Computed properties of CrNi5C2N2 (Cm)

CrNi5C2N2 was modelled from Cr3CN (Cmcm; itself a constructed crystal) by replacing 83.3% of the Cr by Ni in an ordered pattern.

VASP relaxed the cell in PBEsol, with PBE PAW potentials (C, N, Cr_pv, Ni), a 520 eV cutoff, Gaussian smearing of 0.1 eV. A copy was also relaxed with the machine-learned potential SevenNet-0.

Computing times, on virtual CPUs of a shared Intel Xeon server
Method | k-points | One run
PBEsol (VASP) | 12×12×5 | 2.3 min on 8 CPUs
SevenNet-0 | n/a | under 1 s on 1 CPU
One run is the wall time to compute the 10-atom cell from scratch, at fixed geometry with those k-points, plus any analysis of its bands, orbitals and charges, which differs between methods.

The properties listed below are for a state with no moment on Cr or Ni. The formation energy's elemental references include diamond-cubic C. Optical values are for the mean permittivity over polarisations, from direct transitions, broadened by 0.1 eV or more, and lack excitons, local fields and phonons. They have a k-mesh of their own (16×16×8), which can leave them a few per cent off. Free electrons have Gaussian fillings of 0.2 eV here, and an assumed damping of 0.1 eV. In tests on known metals, the reflectance of orange or red light was typically 5 points off, but up to 30 in coloured ones such as copper and gold. In tests on known crystals, the index and extinction at 193 nm were typically 0.1 off, and at times 0.6. The density of states is a broadened average over interpolated bands, and can be 20% or more from the value at the Fermi level itself.

The crystal is monoclinic, Cm (No. 8), with a = 9.568 Å, b = 2.685 Å, c = 6.658 Å, β = 94.5°. Its sites are C 2a (0.761, 0, 0.722), 2a (0.236, 0, 0.285); N 2a (0.000, 0, 0.983), 2a (0.984, 0, 0.524); Ni 2a (0.116, 0, 0.764), 2a (0.924, 0, 0.235), 2a (0.358, 0, 0.916), 2a (0.655, 0, 0.093), 2a (0.623, 0, 0.442); Cr 2a (0.343, 0, 0.537).

At 0 K, SevenNet-0 finds no imaginary vibration in a supercell of 80 atoms. In PBEsol it is unstable against its elements.

Property | PBEsol | SevenNet-0
Formation energy (eV/atom) | 0.163 | 0.146
Volume per atom (Å³) | 8.53 | 9.39
Reflectance at 589 nm (%) | 56.8 | n/a
Refractive index at 589 nm | 2.93 | n/a
Extinction coefficient at 193 nm | 1.91 | n/a
Bulk modulus (GPa) | n/a | 166
Density of states within 0.4 eV of E_F (states/eV per atom) | 0.57 | n/a

It has no band gap in PBEsol, and the states at the Fermi level are mainly Ni d and Cr d.